Relaxed structures: I23 Bi12SiO20(110) on Ia-3 Sc2O3(110)

1 cell of Bi12SiO20(110) on 1 of Sc2O3(110), with [1-1-1] along [1-1-1]; the film is strained by −2.3% and −2.3% in the plane and +2.1% along its normal. The learned potential PET-MAD placed the film on the substrate, for up to three pairs of terminations. DFT then relaxed up to 6 Å on each side of the interface, with the rest of the substrate held and the rest of the film rigid, and the same atoms of each slab alone.

The interface (36 Bi, 132 O, 48 Sc and 3 Si atoms), relaxed in r2SCAN+rVV10:
219
Lattice="8.5228 0 0 -2.8409 8.0354 0 0 0 56" pbc="T T F"
O 7.678 1.97 6.848
O 5.066 3.939 6.767
O 3.161 1.71 7
Sc 1.154 2.233 7.021
O 2.603 6.439 6.982
Sc 7.046 3.997 7.19
Sc 1.405 8.003 7.203
O 0.702 4.106 7.33
Sc 4.493 5.791 7.356
O -1.932 6.009 7.35
Sc 4.391 2.844 8.361
O 0.416 7.025 8.596
O 5.226 0.878 8.654
O 0.933 1.186 8.676
Sc 1.641 5.304 8.671
Sc 7.297 1.265 8.753
O 3.645 4.728 8.899
O 4.749 7.262 8.914
O 6.461 3.25 8.957
Sc -1.66 7.117 9.003
O 3.503 2.229 10.234
O 0.826 4.019 10.16
Sc 4.036 0.143 10.297
O 6.346 5.679 10.444
Sc 1.421 2.01 10.535
Sc 4.25 6.023 10.519
O 2.167 6.352 10.559
O 7.85 1.783 10.759
Sc -1.213 3.865 10.758
O -0.802 8.019 10.829
Sc 1.623 4.879 11.981
O 4.864 0.724 12.071
O 3.78 4.787 12.14
O 4.864 7.308 12.066
Sc 4.059 2.727 12.229
Sc -1.623 6.744 12.229
O 6.095 3.15 12.319
O 1.902 2.818 12.388
O -0.413 5.013 12.393
Sc 6.9 1.148 12.478
O -0.671 7.935 13.647
O 1.902 5.987 13.721
Sc 4.059 6.17 13.721
O -0.413 2.155 13.896
Sc 4.261 0 13.969
Sc -1.421 4.018 13.969
O 6.095 5.88 14.043
Sc 1.623 1.865 14.218
O 3.78 2.048 14.218
O 6.353 0.101 14.291
O 6.095 3.023 15.545
Sc -1.218 6.888 15.461
O -0.413 4.885 15.619
O 3.78 5.217 15.551
Sc 7.305 1.291 15.709
Sc 1.623 5.309 15.709
O 1.902 3.248 15.799
O 0.818 0.727 15.873
O 0.818 7.311 15.867
Sc 4.059 3.157 15.957
O 3.659 8.032 17.127
Sc 6.9 4.161 17.2
O -2.17 6.255 17.2
O 3.512 1.679 17.375
Sc 1.421 2.009 17.449
Sc 4.261 6.027 17.449
O -0.671 2.338 17.522
O 2.17 5.798 17.697
Sc 1.623 7.892 17.697
O 4.864 4.021 17.771
Sc 7.305 0.861 18.94
O 2.023 3.291 19.025
O -0.818 4.742 19.03
O 0.939 0.77 19.099
Sc 4.059 2.727 19.188
Sc -1.623 6.744 19.188
O 4.743 6.836 19.347
O 0.413 7.168 19.278
O 5.269 0.995 19.352
Sc 1.218 5.165 19.437
O 5.01 3.917 20.606
O 7.584 1.969 20.68
Sc 1.218 2.152 20.68
Sc 4.261 0 20.928
Sc -1.421 4.018 20.928
O 2.428 6.173 20.854
O 3.254 1.862 21.002
Sc 4.464 5.883 21.176
O -1.902 6.066 21.177
O 0.671 4.119 21.25
Sc 4.449 2.867 22.397
O 0.932 1.19 22.464
O 0.416 7.038 22.516
O 5.274 0.855 22.58
Sc 7.307 1.255 22.636
Sc 1.628 5.322 22.704
O 4.759 7.248 22.735
O 6.491 3.299 22.787
O 3.645 4.741 22.813
Sc -1.624 7.193 22.881
O 3.493 2.22 24.078
Sc 4.067 0.116 24.174
O 0.758 4.124 24.212
Sc 1.392 2.104 24.366
O 6.408 5.742 24.398
Sc 4.223 6.044 24.436
Sc -1.267 3.856 24.529
O 2.192 6.357 24.507
O 7.856 1.792 24.579
O 2.022 0.121 24.671
O 4.824 7.39 25.838
O 4.765 0.737 26.041
Sc 3.92 2.625 26.044
O 6.081 3.086 25.974
O 3.799 4.687 25.962
Sc -1.702 7.071 26.009
Sc 1.686 4.802 26.098
Sc 6.724 1.086 26.245
O 1.913 2.774 26.21
O -0.164 5.776 26.601
Bi 5.58 4.796 27.464
O -1.849 7.557 28.012
O 6.802 1.067 28.309
O 4.497 3.154 28.255
O 1.565 4.772 28.307
O 4.196 5.993 28.558
Bi 0.018 6.37 28.697
Bi 4.591 1.197 29.172
O -1.457 5.03 29.399
Bi 5.061 7.692 29.441
Bi 2.922 4.683 29.881
O 2.692 2.105 30.054
Bi -0.474 3.224 30.3
O 2.606 6.878 30.352
O 5.485 1.535 31.078
O 0.986 4.499 31.182
Si 2.167 1.355 31.402
O -0.171 7.838 31.359
O 0.537 1.419 31.492
O 7.118 3.681 32.12
Bi 2.192 7.506 32.269
Bi 4.976 3.25 32.465
Bi -1.649 6.266 32.587
O 2.758 2.132 32.726
O 4.308 7.502 32.883
O 2.863 5.311 33.1
Bi 1.185 4.115 33.4
Bi 7.918 1.228 33.671
O 0.05 5.947 33.78
O 5.489 1.927 33.987
O 5.728 5.016 34.063
O -1.843 7.828 34.106
Bi 2.889 0.683 34.825
Bi 4.028 5.898 34.892
O 3.824 3.82 35.614
O 7.18 0.729 35.73
O 1.487 1.987 35.654
O 1.42 4.982 35.934
Bi 5.71 2.795 36.054
Bi -0.684 5.439 36.306
O -0.18 7.435 36.602
O 4.345 1.417 36.8
Bi 2.244 3.461 37.116
O 5.46 6.188 37.142
Bi 0.031 0.659 37.302
Bi 2.226 7.47 37.475
O -0.158 2.859 37.603
O 5.479 3.849 38.436
O 6.696 0.544 38.507
O -0.212 5.426 38.476
O 3.312 5.382 38.543
Si 4.949 5.399 38.492
O 1.42 7.77 39.385
Bi -0.709 3.524 39.51
Bi -0.714 7.217 39.686
O 5.523 6.135 39.848
Bi 4.022 2.206 39.876
O 1.4 3.497 40.188
O 0.061 1.237 40.386
Bi 6.867 0.097 40.671
Bi 2.236 5.246 40.943
O 5.732 1.929 41.052
O 2.888 0.998 41.335
O -0.193 5.945 41.259
O 3.838 3.81 41.378
Bi 5.73 4.7 42.097
Bi 1.187 1.88 42.164
O 4.328 6.005 42.925
O -1.857 7.838 42.886
O 1.498 4.747 43.001
O 7.102 0.964 43.206
Bi 0.028 6.812 43.325
Bi 4.998 1.421 43.578
O 5.527 3.42 43.855
O -1.343 5.447 44.1
O 2.464 2.189 44.372
Bi 5.06 7.445 44.38
Bi 2.885 4.672 44.582
Bi -0.649 3.491 44.748
O 2.663 6.857 44.897
O 5.465 1.423 45.693
O -0.147 7.919 45.652
Si 2.109 1.408 45.767
O 1.057 4.546 45.82
O 0.449 1.321 45.948
O 7.145 3.748 46.684
Bi 2.032 7.676 46.79
O 2.706 2.183 47.058
Bi 5.029 3.14 47.189
Bi -1.49 6.207 47.372
O 4.222 7.47 47.368
Bi 1.292 4.109 47.909
O 3.065 5.154 47.856
Bi 7.967 1.272 48.013
O 0.286 5.943 48.344
O 5.78 1.617 48.395
O 5.771 4.918 48.649
O -2.337 7.605 48.956
Bi 4.339 6.285 49.227

The strained slab of I23 Bi12SiO20(110) alone (36 Bi, 60 O and 3 Si atoms), relaxed in r2SCAN+rVV10:
99
Lattice="8.5228 0 0 -2.8409 8.0354 0 0 0 34.56" pbc="T T F"
Bi 6.001 5.119 6.552
O -1.906 7.297 6.807
O 4.229 6.005 7.113
O 7.041 1.192 7.442
O 1.108 4.924 7.381
Bi 0.05 6.874 7.769
Bi 4.973 1.523 7.878
O 5.359 3.539 7.92
O -1.372 5.413 8.417
Bi 5.028 7.631 8.402
Bi 2.791 4.73 8.582
O 2.693 2.216 8.72
Bi -0.452 3.405 8.986
O 2.678 6.927 9.087
O -0.216 7.836 9.828
Si 2.146 1.394 10.006
O 5.461 1.449 9.959
O 0.513 1.435 10.106
O 1.035 4.569 10.076
O 7.098 3.736 10.877
Bi 2.194 7.523 11.024
Bi 4.967 3.217 11.204
O 2.757 1.988 11.405
Bi -1.67 6.189 11.398
O 4.266 7.518 11.669
O 2.895 5.287 11.915
Bi 1.191 4.116 12.185
Bi 7.923 1.229 12.456
O 0.055 5.948 12.565
O 5.494 1.929 12.772
O 5.734 5.017 12.848
O -1.838 7.829 12.892
Bi 2.895 0.684 13.61
Bi 4.034 5.899 13.677
O 1.492 1.989 14.438
O 3.83 3.821 14.399
O 7.186 0.731 14.514
O 1.425 4.983 14.719
Bi 5.715 2.796 14.839
Bi -0.679 5.44 15.091
O -0.175 7.436 15.387
O 4.35 1.419 15.585
Bi 2.249 3.462 15.901
O 5.466 6.189 15.927
Bi 0.036 0.661 16.087
Bi 2.231 7.471 16.26
O -0.153 2.86 16.388
O 5.484 3.85 17.221
O 6.701 0.546 17.292
O -0.206 5.427 17.261
O 3.317 5.383 17.328
Si 4.954 5.4 17.277
O 1.425 7.772 18.17
Bi -0.704 3.525 18.295
Bi -0.709 7.219 18.471
O 5.529 6.136 18.633
Bi 4.027 2.207 18.661
O 1.405 3.499 18.973
O 0.066 1.238 19.171
Bi 6.872 0.098 19.456
Bi 2.241 5.247 19.728
O 5.737 1.931 19.837
O -0.187 5.946 20.044
O 2.893 0.999 20.12
O 3.844 3.812 20.163
Bi 1.193 1.882 20.949
Bi 5.736 4.702 20.882
O 4.333 6.006 21.71
O -1.852 7.839 21.671
O 1.504 4.748 21.786
O 7.107 0.966 21.991
Bi 0.033 6.814 22.11
Bi 5.003 1.422 22.363
O 5.532 3.421 22.64
O -1.338 5.449 22.885
O 2.469 2.191 23.157
Bi 5.065 7.447 23.165
Bi 2.891 4.673 23.367
Bi -0.644 3.492 23.533
O 2.669 6.858 23.682
O -0.142 7.92 24.437
O 5.471 1.424 24.479
Si 2.114 1.409 24.552
O 1.062 4.547 24.605
O 0.454 1.323 24.733
O 7.15 3.749 25.469
Bi 2.037 7.677 25.575
O 2.711 2.184 25.843
Bi 5.035 3.141 25.974
Bi -1.485 6.209 26.157
O 4.227 7.472 26.154
O 3.07 5.156 26.641
Bi 1.297 4.111 26.694
Bi 7.973 1.274 26.798
O 0.292 5.945 27.129
O 5.786 1.618 27.18
O 5.776 4.92 27.434
O -2.332 7.607 27.742
Bi 4.344 6.286 28.012

The interface (36 Bi, 132 O, 48 Sc and 3 Si atoms), relaxed in r2SCAN+rVV10:
219
Lattice="8.5228 0 0 -2.8409 8.0354 0 0 0 56" pbc="T T F"
O 0.885 1.275 6.903
O 0.315 6.831 6.897
O 5.252 0.991 6.987
Sc 4.626 2.942 7.019
O 3.568 4.7 7.06
Sc 7.327 1.28 7.204
O 6.525 3.292 7.216
Sc 1.642 5.369 7.181
Sc -1.615 7.319 7.348
O 4.826 7.355 7.259
Sc 4.08 0.155 8.401
O 0.819 4.048 8.383
O 3.53 2.274 8.541
Sc 4.32 6.022 8.642
Sc 1.431 2.044 8.706
O 6.374 5.714 8.691
O 2.201 6.366 8.809
Sc -1.215 3.912 9.002
O 2.016 0.049 9.062
O -0.637 1.825 9.071
O 4.854 0.717 10.303
Sc 1.647 4.875 10.273
O 4.861 7.302 10.32
O 3.778 4.79 10.39
Sc 4.061 2.735 10.516
Sc -1.639 6.75 10.491
O 1.902 2.85 10.649
O 6.09 3.157 10.574
O -0.4 5.02 10.649
Sc 6.887 1.134 10.741
O -0.671 7.935 11.885
O 1.902 5.987 11.959
Sc 4.059 6.17 11.959
O -0.413 2.155 12.134
Sc 4.261 0 12.207
Sc -1.421 4.018 12.207
O 6.095 5.88 12.281
O 6.353 0.101 12.53
Sc 1.623 1.865 12.456
O 3.78 2.048 12.456
Sc -1.218 6.888 13.699
O 6.095 3.023 13.784
O 3.78 5.217 13.789
Sc 7.305 1.291 13.947
O -0.413 4.885 13.857
Sc 1.623 5.309 13.947
O 1.902 3.248 14.037
O 0.818 0.727 14.111
O 0.818 7.311 14.106
Sc 4.059 3.157 14.196
Sc 6.9 4.161 15.439
O -2.17 6.255 15.439
O 3.659 8.032 15.365
O 3.512 1.679 15.613
Sc 1.421 2.009 15.687
Sc 4.261 6.027 15.687
O -0.671 2.338 15.761
O 2.17 5.798 15.935
Sc 1.623 7.892 15.935
O 4.864 4.021 16.009
Sc 7.305 0.861 17.178
O 0.939 0.77 17.337
O 2.023 3.291 17.263
O -0.818 4.742 17.268
Sc 4.059 2.727 17.427
Sc -1.623 6.744 17.427
O 0.413 7.168 17.517
O 5.269 0.995 17.59
O 4.743 6.836 17.585
Sc 1.218 5.165 17.675
O 5.01 3.917 18.844
O 7.584 1.969 18.918
Sc 1.218 2.152 18.918
O 2.428 6.173 19.093
Sc 4.261 0 19.166
O 3.254 1.862 19.24
Sc -1.421 4.018 19.166
Sc 4.464 5.883 19.415
O -1.902 6.066 19.415
O 0.671 4.119 19.488
O 0.939 1.2 20.748
Sc 4.464 2.87 20.658
O 0.413 7.04 20.742
O 5.269 0.867 20.816
Sc 7.305 1.291 20.906
Sc 1.623 5.309 20.906
O 4.743 7.266 20.996
O 6.5 3.294 21.064
O 3.659 4.745 21.07
Sc -1.623 7.174 21.154
O 0.814 4.028 22.31
Sc 4.054 0.139 22.374
O 3.491 2.229 22.36
Sc 1.418 2.005 22.624
O 6.353 5.704 22.581
Sc 4.254 6.034 22.655
O 2.166 6.357 22.695
Sc -1.19 3.885 22.848
O 7.872 1.789 22.894
O 2.022 0.008 22.97
O 4.946 0.748 24.142
Sc 1.631 4.897 24.132
O 4.846 7.344 24.223
Sc 4.022 2.765 24.322
O 3.753 4.798 24.28
O 6.091 3.092 24.377
Sc -1.634 6.733 24.417
O 1.864 2.802 24.511
Sc 6.923 1.134 24.648
O -0.43 4.976 24.567
O 1.917 6.11 25.765
O -0.575 7.865 25.838
Sc 4.034 6.263 25.937
Sc 4.362 0.148 26.006
Sc 6.836 3.994 25.953
O 5.97 5.746 25.978
O 3.778 2.088 26.217
Sc 1.794 1.748 26.293
O 6.365 0.208 26.416
O -0.291 2.433 26.394
Bi 0.119 5.809 27.391
O 6.398 3.901 27.976
O 3.999 6.018 28.108
O 1.224 7.425 28.161
O 1.651 1.803 28.35
O -1.416 6.752 28.48
Bi -0.551 2.483 28.648
Bi 3.156 7.958 28.967
O 0.387 4.353 29.151
Bi 5.654 5.464 29.307
Bi 2.185 0.401 29.829
O 4.434 1.479 29.909
Bi 2.397 4.023 30.162
O 5.663 7.952 30.205
O 3.149 7.005 30.967
O 6.657 2.243 31.148
O 1.652 2.26 31.095
Si 5.025 2.2 31.242
O 4.425 3.719 31.364
O 1.605 4.779 31.96
Bi 7.725 0.096 32.113
Bi 1.365 6.946 32.322
Bi -0.861 4.161 32.475
O 4.529 1.379 32.578
O 5.622 6.164 32.762
O 1.541 0.211 32.978
Bi 2.099 2.192 33.279
Bi 4.224 4.842 33.55
O -0.007 2.652 33.66
O -0.077 5.644 33.942
O 2.755 6.899 33.866
O 6.112 3.81 33.986
Bi 5.903 1.73 34.705
Bi -1.475 6.953 34.772
O 4.206 2.617 35.533
O 0.416 7.838 35.493
O 4.449 5.704 35.609
O 1.36 1.682 35.813
Bi 2.011 6.402 35.933
Bi 0.228 3.513 36.186
O 7.037 2.373 36.482
O 5.696 0.113 36.679
Bi 3.069 1.412 36.995
O -1.271 5.506 37.021
Bi 4.972 4.433 37.181
Bi 7.806 0.092 37.354
O 2.836 3.877 37.482
O 0.94 6.268 38.315
O 0.397 3.072 38.355
O 4.461 6.223 38.386
Si -0.698 6.251 38.372
O -1.228 7.801 38.422
O 7.254 0.752 39.264
Bi 2.025 4.176 39.39
Bi 7.064 2.949 39.566
O -1.2 5.464 39.727
Bi 4.844 0.154 39.755
O 2.753 2.196 40.067
O 4.438 4.212 40.266
Bi 4.94 6.21 40.551
Bi 1.383 0.825 40.822
O 2.834 6.67 40.931
O -0.086 2.881 41.138
O 5.605 1.626 41.214
O 0.43 7.828 41.258
Bi 4.207 2.935 42.044
Bi 0.221 5.747 41.976
O 6.098 3.82 42.765
O -1.476 6.634 42.805
O 1.608 1.686 42.881
O 4.201 5.7 43.085
Bi -0.83 2.384 43.205
Bi 3.069 7.531 43.458
O 1.361 6.366 43.735
O 0 4.132 43.979
O 4.341 1.629 44.251
Bi 5.933 5.465 44.26
Bi 2.141 0.404 44.461
Bi 2.076 4.13 44.628
O 5.689 7.92 44.776
O 6.591 2.18 45.531
Si 4.959 2.224 45.647
O 3.223 7.09 45.573
O 1.65 2.17 45.699
O 4.487 3.818 45.827
O 1.591 4.731 46.564
Bi 7.547 0.207 46.67
O 4.427 1.403 46.937
Bi 1.459 6.928 47.069
O 5.63 6.246 47.248
Bi -0.766 4.018 47.251
O 1.746 0.074 47.735
Bi 2.14 2.094 47.788
Bi 4.199 4.781 47.893
O 0.076 2.43 48.223
O 3.145 6.728 48.274
O 0.029 5.637 48.528
O 6.157 4.35 48.836
Bi -1.736 6.531 49.106
